Relaxed structures from a DFT study of these cases:
- the etch step (*Si)2(*SiF)GeF + F(g) → (*Si)(*SiF)GeF2 + *Si• (F• breaking the Ge-Si back bond, from the Ge side) on Si0.5Ge0.5(100)-(2×1), with one F on each dimer atom
- the etch step F(g) → F (on its neighbour Si), with none of the surface's bonds parted (the first reaction of F• near the Ge-Si back bond of (*Si)2(*SiF)GeF) on Si0.5Ge0.5(100)-(2×1), with one F on each dimer atom

They can include metastable forms and reference structures, such as a clean host or a free molecule. Learned potentials proposed many of the starting structures, and made any amorphous part.

A slab (F9Ge28H16Si28), relaxed in r2SCAN+rVV10 with the first 32 atoms held:
81
Lattice="11.0667 0 0 0 11.0667 0 0 0 25" pbc="T T F"
H 3.598 0.842 6.015
H 9.121 0.841 6.005
H 4.704 1.916 6.021
H 10.257 1.954 6.036
H 0.807 3.582 6.037
H 6.372 3.599 6.016
H 1.93 4.685 6.029
H 7.483 4.721 6.046
H 9.133 6.326 6.044
H 3.584 6.371 6
H 4.724 7.489 6.036
H 10.237 7.505 6.044
H 0.831 9.102 6.049
H 6.342 9.119 6.042
H 1.928 10.234 6.016
H 7.467 10.225 6.018
Ge 2.767 0 6.959
Ge 8.3 0 6.959
Si 0 2.767 6.959
Ge 5.533 2.767 6.959
Ge 2.767 5.533 6.959
Si 8.3 5.533 6.959
Si 0 8.3 6.959
Si 5.533 8.3 6.959
Si 1.383 1.383 8.343
Ge 6.917 1.383 8.343
Si 4.15 4.15 8.343
Ge 9.683 4.15 8.343
Si 1.383 6.917 8.343
Si 6.917 6.917 8.343
Ge 4.15 9.683 8.343
Ge 9.683 9.683 8.343
Si 2.729 2.806 9.671
Si 0.031 5.528 9.729
Ge 5.554 5.513 9.731
Si 8.275 8.285 9.694
Si 5.548 11.042 9.727
Ge 11.065 0.043 9.761
Ge 8.316 2.768 9.813
Ge 2.758 8.276 9.75
Ge 4.12 1.391 10.988
Si 1.37 4.129 11.111
Si 6.976 4.219 11.132
Ge 9.605 6.856 11.051
Ge 6.911 9.643 11.147
Si 1.394 9.698 11.057
Si 9.708 1.401 11.207
Ge 4.185 6.915 11.197
Si 2.742 0.015 12.372
Ge 5.552 2.774 12.381
Ge 11.055 8.308 12.374
Si 0.019 2.786 12.566
Ge 2.751 5.483 12.604
Si 8.123 5.699 12.566
Si 5.544 8.3 12.641
Ge 8.343 11.041 12.624
Si 1.405 1.319 13.817
Ge 9.632 4.265 13.797
Si 4.096 9.778 13.781
Ge 6.842 1.389 13.93
Ge 1.312 6.947 13.916
Si 9.776 9.614 13.906
Ge 4.237 4.098 13.951
Si 6.678 7.147 14.394
Si 4.994 0.421 15.129
Ge 3.263 2.169 15.103
Ge 7.788 3.325 15.121
Ge 2.252 8.908 15.076
Si 0.475 10.622 15.084
Si 6.035 5.04 15.243
Si 10.556 6.009 15.156
Ge 8.867 7.775 15.181
F 5.866 8.028 15.55
F 10.963 5.566 16.628
F 0.111 11.058 16.57
F 5.357 11.057 16.613
F 2.76 2.564 16.72
F 8.283 2.88 16.728
F 2.709 8.529 16.708
F 5.59 5.153 16.769
F 8.757 8.313 16.84

A slab (F9Ge28H16Si28), relaxed in r2SCAN+rVV10 with the first 32 atoms held:
81
Lattice="11.0667 0 0 0 11.0667 0 0 0 25" pbc="T T F"
H 3.598 0.842 6.015
H 9.121 0.841 6.005
H 4.704 1.916 6.021
H 10.257 1.954 6.036
H 0.807 3.582 6.037
H 6.372 3.599 6.016
H 1.93 4.685 6.029
H 7.483 4.721 6.046
H 9.133 6.326 6.044
H 3.584 6.371 6
H 4.724 7.489 6.036
H 10.237 7.505 6.044
H 0.831 9.102 6.049
H 6.342 9.119 6.042
H 1.928 10.234 6.016
H 7.467 10.225 6.018
Ge 2.767 0 6.959
Ge 8.3 0 6.959
Si 0 2.767 6.959
Ge 5.533 2.767 6.959
Ge 2.767 5.533 6.959
Si 8.3 5.533 6.959
Si 0 8.3 6.959
Si 5.533 8.3 6.959
Si 1.383 1.383 8.343
Ge 6.917 1.383 8.343
Si 4.15 4.15 8.343
Ge 9.683 4.15 8.343
Si 1.383 6.917 8.343
Si 6.917 6.917 8.343
Ge 4.15 9.683 8.343
Ge 9.683 9.683 8.343
Si 2.727 2.803 9.674
Si 0.041 5.525 9.709
Ge 5.535 5.528 9.726
Ge 2.744 8.281 9.737
Si 8.268 8.299 9.693
Si 5.556 11.046 9.72
Ge 11.066 0.042 9.767
Ge 8.326 2.742 9.783
Ge 4.121 1.386 10.99
Ge 9.672 6.918 11.023
Si 1.366 4.128 11.113
Si 6.934 4.155 11.071
Si 1.396 9.698 11.069
Si 9.714 1.411 11.215
Ge 4.148 6.917 11.201
Ge 6.928 9.669 11.169
Si 2.748 0.004 12.375
Ge 5.531 2.769 12.397
Si 8.279 5.535 12.379
Ge 0.006 8.34 12.432
Ge 8.357 0.015 12.649
Si 0.044 2.761 12.569
Ge 2.716 5.482 12.597
Si 5.528 8.308 12.603
Si 1.378 1.247 13.808
Si 6.924 6.833 13.815
Si 4.112 9.78 13.812
Ge 9.669 4.23 13.865
Ge 6.834 1.41 13.965
Ge 4.181 4.08 13.952
Ge 1.315 6.947 13.967
Si 9.805 9.675 13.962
Si 4.996 0.433 15.137
Ge 3.202 2.118 15.104
Ge 7.761 3.346 15.126
Si 6.02 5.092 15.132
Ge 8.761 7.766 15.058
Ge 2.372 8.822 15.139
Si 10.525 6.047 15.17
Si 0.345 10.073 15.688
F 0.352 0.348 16.536
F 5.664 5.534 16.617
F 3.074 8.246 16.63
F 8.161 8.192 16.636
F 5.354 11.051 16.621
F 2.781 2.584 16.726
F 10.858 5.629 16.666
F 8.216 2.964 16.763
F 10.914 9.001 16.779

A slab (F9Ge28H16Si28, net moment 1 μB), relaxed in r2SCAN+rVV10 with the first 32 atoms held:
81
Lattice="11.0667 0 0 0 11.0667 0 0 0 25" pbc="T T F"
H 3.598 0.842 6.015
H 9.121 0.841 6.006
H 4.704 1.916 6.021
H 10.257 1.954 6.036
H 0.807 3.582 6.037
H 6.372 3.599 6.017
H 1.93 4.685 6.029
H 7.483 4.721 6.046
H 9.133 6.326 6.044
H 3.584 6.371 6
H 4.724 7.488 6.036
H 10.237 7.505 6.044
H 0.831 9.102 6.049
H 6.342 9.119 6.042
H 1.928 10.234 6.017
H 7.467 10.225 6.018
Ge 2.767 0 6.959
Ge 8.3 0 6.959
Si 0 2.767 6.959
Ge 5.533 2.767 6.959
Ge 2.767 5.533 6.959
Si 8.3 5.533 6.959
Si 0 8.3 6.959
Si 5.533 8.3 6.959
Si 1.383 1.383 8.343
Ge 6.917 1.383 8.343
Si 4.15 4.15 8.343
Ge 9.683 4.15 8.343
Si 1.383 6.917 8.343
Si 6.917 6.917 8.343
Ge 4.15 9.683 8.343
Ge 9.683 9.683 8.343
Si 2.727 2.807 9.674
Si 0.048 5.52 9.702
Ge 5.543 5.526 9.723
Ge 2.742 8.286 9.738
Si 8.261 8.303 9.688
Si 5.545 11.055 9.713
Ge 0.003 0.034 9.766
Ge 8.332 2.737 9.789
Ge 4.122 1.393 10.997
Ge 9.675 6.915 10.998
Si 1.368 4.132 11.119
Si 6.944 4.161 11.078
Si 1.394 9.694 11.084
Si 9.71 1.382 11.221
Ge 4.155 6.917 11.191
Ge 6.899 9.667 11.151
Ge 5.541 2.781 12.402
Si 8.297 5.56 12.376
Ge 11.055 8.316 12.423
Si 2.774 11.061 12.375
Si 0.033 2.762 12.542
Ge 2.739 5.494 12.591
Si 5.518 8.315 12.603
Ge 8.315 11.051 12.632
Si 1.435 1.313 13.801
Ge 9.645 4.205 13.837
Si 6.908 6.822 13.769
Si 4.098 9.76 13.844
Si 9.765 9.647 13.936
Ge 6.829 1.404 13.965
Ge 4.221 4.121 13.965
Ge 1.328 6.949 13.96
Si 4.998 0.43 15.135
Ge 3.265 2.178 15.1
Ge 7.754 3.341 15.123
Si 6.052 5.129 15.138
Ge 2.24 8.907 15.113
Si 0.488 10.656 15.092
Si 10.652 5.88 15.181
Ge 9.338 7.903 15.563
F 7.836 7.877 16.44
F 0.13 0.14 16.54
F 5.362 0.006 16.625
F 0.053 5.308 16.589
F 5.675 5.555 16.622
F 2.757 2.559 16.721
F 2.756 8.53 16.729
F 8.248 2.981 16.752
F 10.428 8.501 16.813

A slab (F9Ge28H16Si28, net moment 1 μB), relaxed in r2SCAN+rVV10 with the first 32 atoms held:
81
Lattice="11.0667 0 0 0 11.0667 0 0 0 25" pbc="T T F"
H 3.598 0.842 6.015
H 9.121 0.841 6.005
H 4.704 1.916 6.021
H 10.257 1.954 6.036
H 0.807 3.582 6.037
H 6.372 3.599 6.016
H 1.93 4.685 6.029
H 7.483 4.721 6.046
H 9.133 6.326 6.044
H 3.584 6.371 6
H 4.724 7.489 6.036
H 10.237 7.505 6.044
H 0.831 9.102 6.049
H 6.342 9.119 6.042
H 1.928 10.234 6.016
H 7.467 10.225 6.018
Ge 2.767 0 6.959
Ge 8.3 0 6.959
Si 0 2.767 6.959
Ge 5.533 2.767 6.959
Ge 2.767 5.533 6.959
Si 8.3 5.533 6.959
Si 0 8.3 6.959
Si 5.533 8.3 6.959
Si 1.383 1.383 8.343
Ge 6.917 1.383 8.343
Si 4.15 4.15 8.343
Ge 9.683 4.15 8.343
Si 1.383 6.917 8.343
Si 6.917 6.917 8.343
Ge 4.15 9.683 8.343
Ge 9.683 9.683 8.343
Si 2.725 2.806 9.669
Si 0.041 5.525 9.706
Ge 5.551 5.517 9.715
Ge 2.725 8.294 9.727
Si 8.266 8.3 9.687
Si 5.554 11.048 9.712
Ge -0.001 0.038 9.77
Ge 8.331 2.744 9.804
Ge 4.129 1.391 10.98
Ge 9.676 6.925 11.018
Si 1.351 4.122 11.11
Si 6.955 4.184 11.105
Ge 4.126 6.897 11.139
Si 1.386 9.696 11.093
Si 9.705 1.375 11.238
Ge 6.91 9.656 11.154
Si 2.774 0.009 12.362
Ge 5.558 2.759 12.387
Si 8.297 5.598 12.426
Si 5.463 8.294 12.528
Ge 11.065 8.309 12.454
Si 0.014 2.777 12.554
Ge 2.741 5.472 12.555
Ge 8.343 11.014 12.66
Si 1.46 1.351 13.79
Si 6.791 6.823 13.787
Si 4.119 9.768 13.799
Ge 4.201 4.08 13.925
Ge 9.654 4.246 13.887
Ge 1.369 6.924 13.939
Ge 6.855 1.394 13.954
Si 9.825 9.645 14.007
F 7.504 7.844 14.835
Si 0.562 10.677 15.044
Si 5.022 0.419 15.11
Ge 3.286 2.163 15.089
Ge 7.75 3.335 15.126
Si 5.987 5.064 15.122
Ge 2.28 8.9 15.058
Si 10.742 5.887 15.251
Ge 9.836 8.062 15.866
F 0.218 0.05 16.543
F 0.262 5.179 16.554
F 5.631 5.528 16.603
F 5.372 11.041 16.598
F 2.798 2.558 16.713
F 2.761 8.537 16.695
F 8.207 2.971 16.767
F 8.673 8.15 17.146
